Relaxed crystal structures

Cs2PdSb2 (Cmcm), relaxed in HSEsol:
{"group": "Cmcm", "cell": {"a": 7.527, "b": 15.022, "c": 6.745}, "sites": [["Cs", "4c", 0, 0.1994, 0.25], ["Cs", "4c", 0, 0.6009, 0.25], ["Pd", "4a", 0, 0, 0], ["Sb", "8g", 0.1832, 0.9004, 0.25]]}

CsZnSb (P63/mmc), relaxed in HSEsol:
{"group": "P6_3/mmc", "cell": {"a": 4.532, "c": 11.92}, "sites": [["Cs", "2a", 0, 0, 0], ["Zn", "2c", "1/3", "2/3", 0.25], ["Sb", "2d", "1/3", "2/3", 0.75]]}

CsCdSb (P4/nmm), relaxed in HSEsol:
{"group": "P4/nmm", "origin": 2, "cell": {"a": 4.902, "c": 8.849}, "sites": [["Cd", "2a", 0.75, 0.25, 0], ["Sb", "2c", 0.25, 0.25, 0.1854], ["Cs", "2c", 0.25, 0.25, 0.6552]]}

CsCdSb (P63/mmc), relaxed in HSEsol:
{"group": "P6_3/mmc", "cell": {"a": 4.808, "c": 11.751}, "sites": [["Cs", "2a", 0, 0, 0], ["Cd", "2c", "1/3", "2/3", 0.25], ["Sb", "2d", "1/3", "2/3", 0.75]]}

CsMgSb (P63/mmc), relaxed in HSEsol:
{"group": "P6_3/mmc", "cell": {"a": 4.819, "c": 11.815}, "sites": [["Cs", "2a", 0, 0, 0], ["Mg", "2c", "1/3", "2/3", 0.25], ["Sb", "2d", "1/3", "2/3", 0.75]]}

CsK2Sb (Fm-3m), relaxed in HSEsol:
{"group": "Fm-3m", "cell": {"a": 8.528}, "sites": [["Sb", "4a", 0, 0, 0], ["Cs", "4b", 0.5, 0.5, 0.5], ["K", "8c", 0.25, 0.25, 0.25]]}

CsCu2Sb (Fd-3m), relaxed in HSEsol:
{"group": "Fd-3m", "origin": 2, "cell": {"a": 11.099}, "sites": [["Sb", "8a", 0.125, 0.125, 0.125], ["Cs", "8b", 0.375, 0.375, 0.375], ["Cu", "16c", 0, 0, 0]]}

CsHgSb (P63/mmc), relaxed in HSEsol:
{"group": "P6_3/mmc", "cell": {"a": 4.829, "c": 11.649}, "sites": [["Cs", "2a", 0, 0, 0], ["Hg", "2c", "1/3", "2/3", 0.25], ["Sb", "2d", "1/3", "2/3", 0.75]]}

CsCdSb (P-6m2), relaxed in HSEsol:
{"group": "P-6m2", "cell": {"a": 4.8, "c": 5.899}, "sites": [["Cs", "1a", 0, 0, 0], ["Cd", "1d", "1/3", "2/3", 0.5], ["Sb", "1f", "2/3", "1/3", 0.5]]}

CsCdSb (Cmcm), relaxed in HSEsol:
{"group": "Cmcm", "cell": {"a": 4.817, "b": 18.893, "c": 4.913}, "sites": [["Cd", "4c", 0, 0.2493, 0.25], ["Sb", "4c", 0, 0.838, 0.25], ["Cs", "4c", 0, 0.5879, 0.25]]}

CsCdSb (I41md), relaxed in HSEsol:
{"group": "I4_1md", "cell": {"a": 5.128, "c": 16.846}, "sites": [["Cs", "4a", 0, 0, 0], ["Cd", "4a", 0, 0, 0.5855], ["Sb", "4a", 0, 0, 0.4167]]}
